Relaxed surfaces of BaPBO5 (P3121)

Miller indices refer to the conventional cell with roughly a = 7.1 Å, c = 7.0 Å. A slab's termination, or an adsorbate's site, needn't be the most stable one. Unless it was free, the lattice is the bulk crystal's, which may come from another functional.

A (10-10) slab (6 B, 6 Ba, 30 O and 6 P atoms), relaxed in r2SCAN:
48
Lattice="6.9959 0 0 0 7.1362 0 0 0 29.0286" pbc="T T F"
O 4.705 0.932 8.086
O 2.746 2.524 8.703
P 3.642 1.372 9.044
Ba 0.189 1.466 9.115
O 2.661 0.191 9.486
O 4.436 1.71 10.408
O 0.152 3.711 10.413
O 2.117 5.356 10.6
B 2.39 6.816 10.851
O 5.871 7.029 11.181
P 1.138 4.385 11.347
O 1.2 0.295 11.437
Ba 4.573 4.335 11.415
B 4.699 0.699 11.466
O 3.546 6.997 11.714
B 0.033 6.803 12.01
O 1.994 3.469 12.178
O 0.255 5.332 12.268
O 4.962 1.644 12.636
O 6.783 0.137 13.433
P 5.871 1.35 13.894
Ba 2.36 1.401 13.859
O 4.374 4.484 14.02
O 6.793 2.499 14.182
O 2.535 6.067 14.846
O 4.954 0.916 15.008
P 3.457 4.918 15.134
Ba 6.968 4.969 15.17
O 2.545 3.705 15.596
O 4.366 5.212 16.392
O 2.077 1.764 16.76
O 0.338 7.037 16.851
B 2.299 3.235 17.018
O 5.782 3.429 17.315
Ba 4.755 0.767 17.613
O 1.132 3.863 17.591
B 4.629 4.267 17.563
P 1.194 0.817 17.682
O 3.457 3.461 17.847
B 6.938 3.248 18.177
O 0.215 1.788 18.429
O 2.18 0.143 18.615
O 4.892 5.278 18.621
O 6.667 3.759 19.543
Ba 2.143 5.034 19.913
P 5.686 4.94 19.984
O 6.582 6.092 20.325
O 4.623 4.5 20.942

A (21-30) slab (15 B, 15 Ba, 75 O and 15 P atoms), relaxed in r2SCAN with the first 76 atoms held:
120
Lattice="6.9959 0 0 0 18.8806 0 0 0 31.8036" pbc="T T F"
P 1.166 4.12 12.326
Ba 4.664 4.087 12.314
O 4.921 1.184 12.503
B 2.332 6.617 12.582
O 4.426 15.596 12.572
O 4.407 8.666 12.707
O 6.739 18.376 12.828
O 2.094 3.091 12.906
O 5.83 6.689 12.951
O 1.166 7.015 13.329
O 3.498 6.525 13.423
O 0.257 4.762 13.458
B 4.664 7.371 13.452
P 5.83 0.525 13.625
O 0.238 10.414 13.569
Ba 2.332 0.531 13.659
B 0 6.241 13.67
O 2.589 14.283 13.743
Ba 0 15.611 13.73
P 3.498 15.585 13.753
O 2.57 16.756 13.91
O 6.758 1.542 14.226
O 2.075 12.068 14.169
O 4.902 18.684 14.56
Ba 4.664 10.83 14.65
P 1.166 10.863 14.662
O 4.921 7.927 14.839
O 4.426 3.459 14.908
B 2.332 13.361 14.918
O 4.407 15.409 15.043
O 6.739 6.239 15.163
O 2.094 9.834 15.242
O 5.83 13.432 15.287
O 1.166 13.758 15.665
O 0.257 11.505 15.794
O 3.498 13.268 15.759
B 4.664 14.114 15.788
O 0.238 17.157 15.905
Ba 2.332 7.274 15.995
P 5.83 7.268 15.961
B 0 12.984 16.006
O 2.589 2.146 16.079
P 3.498 3.447 16.089
Ba 0 3.474 16.066
O 2.57 4.618 16.246
O 2.075 18.811 16.505
O 6.758 8.285 16.561
O 4.902 6.546 16.896
P 1.166 17.606 16.997
Ba 4.664 17.573 16.986
O 4.426 10.202 17.243
O 4.921 14.67 17.174
B 2.332 1.223 17.254
O 4.407 3.271 17.378
O 6.739 12.982 17.499
O 5.83 1.294 17.623
O 2.094 16.577 17.578
O 1.166 1.621 18.001
O 3.498 1.131 18.095
B 4.664 1.977 18.124
O 0.257 18.248 18.13
O 0.238 5.019 18.241
B 0 0.846 18.341
Ba 2.332 14.017 18.331
P 5.83 14.011 18.297
O 2.589 8.889 18.415
Ba 0 10.217 18.402
P 3.498 10.191 18.424
O 2.57 11.361 18.582
O 2.075 6.673 18.841
O 6.758 15.028 18.897
O 4.902 13.289 19.232
Ba 4.664 5.435 19.322
P 1.166 5.468 19.333
O 4.921 2.533 19.51
B 2.332 7.966 19.589
O 4.653 1.939 7.979
O 6.988 15.998 8.906
P 3.591 2.051 9.028
O 2.612 0.79 9.078
Ba 0.145 2.091 9.147
O 2.69 3.247 9.07
O 2.042 17.46 9.506
P 1.056 16.276 9.923
Ba 4.501 16.29 10.04
B 2.326 18.745 10.207
O 4.659 8.589 10.271
O 4.396 1.936 10.424
O 1.949 15.173 10.403
O 5.824 18.82 10.604
O 1.154 0.281 10.98
B 4.655 0.641 11.109
O 3.498 18.646 11.083
O 0.255 16.901 11.179
O 0.203 3.66 11.251
P 3.6 8.755 11.318
O 2.722 9.97 11.315
B 6.995 18.36 11.332
O 2.584 7.527 11.425
Ba 0.162 8.858 11.453
O 2.072 5.311 11.863
O 4.418 9.99 19.677
O 6.748 0.859 19.819
O 2.127 4.44 19.894
O 5.832 8.018 19.933
O 0.265 6.102 20.444
O 1.171 8.369 20.357
O 3.493 7.872 20.452
B 4.692 8.749 20.459
Ba 2.183 1.911 20.594
P 5.736 1.76 20.66
B 6.974 7.552 20.698
O 4.683 0.985 21.394
O 6.615 2.723 21.403
O 4.954 9.299 21.802
O 6.713 7.546 22.147
Ba 2.338 8.607 22.883
P 5.835 8.615 22.948
O 6.863 9.545 23.532
O 4.809 7.979 23.846

A (10-10) slab (9 B, 9 Ba, 45 O and 9 P atoms), relaxed in r2SCAN with the first 32 atoms held:
72
Lattice="6.9959 0 0 0 7.1362 0 0 0 35.2087" pbc="T T F"
P 5.83 1.388 13.829
Ba 2.332 1.406 13.859
O 6.758 2.546 14.063
O 4.426 4.581 14.08
O 4.902 1.012 14.948
O 2.57 6.114 14.965
Ba 0 4.974 15.17
P 3.498 4.956 15.2
O 2.589 3.723 15.617
O 4.407 5.212 16.476
O 0.238 0.01 16.719
O 2.075 1.769 16.745
B 2.332 3.236 17.029
O 5.83 3.424 17.355
P 1.166 0.792 17.604
Ba 4.664 0.757 17.604
O 1.166 3.856 17.604
B 4.664 4.233 17.604
O 3.498 3.424 17.854
B 0 3.236 18.18
O 2.094 0.01 18.49
O 0.257 1.769 18.464
O 4.921 5.212 18.732
O 6.739 3.723 19.592
Ba 2.332 4.974 20.039
P 5.83 4.956 20.009
O 6.758 6.114 20.243
O 4.426 1.012 20.26
O 2.57 2.546 21.146
O 4.902 4.581 21.129
Ba 0 1.406 21.35
P 3.498 1.388 21.38
O 4.665 0.897 8.043
O 2.697 2.49 8.628
P 3.598 1.35 8.991
Ba 0.151 1.462 9.081
O 2.617 0.176 9.454
O 4.39 1.708 10.35
O 0.151 3.665 10.46
O 2.084 5.35 10.586
B 2.357 6.813 10.824
O 5.842 7.034 11.145
O 1.172 0.301 11.417
B 4.662 0.707 11.416
Ba 4.567 4.342 11.44
P 1.125 4.387 11.368
O 3.516 6.998 11.68
B 6.995 6.817 11.985
O 2.006 3.519 12.229
O 0.228 5.347 12.262
O 4.92 1.663 12.568
O 6.733 0.156 13.404
O 2.594 0.156 21.805
O 4.408 1.663 22.641
O 2.104 5.347 22.947
O 0.326 3.519 22.98
B 2.333 6.817 23.224
O 5.812 6.998 23.529
O 1.16 0.301 23.792
B 4.666 0.707 23.793
Ba 4.761 4.342 23.768
P 1.207 4.387 23.841
O 3.486 7.034 24.064
B 6.971 6.813 24.385
O 0.248 5.35 24.622
O 2.181 3.665 24.749
O 4.938 1.708 24.858
O 6.71 0.176 25.755
Ba 2.181 1.462 26.128
P 5.73 1.35 26.218
O 6.631 2.49 26.581
O 4.663 0.897 27.166
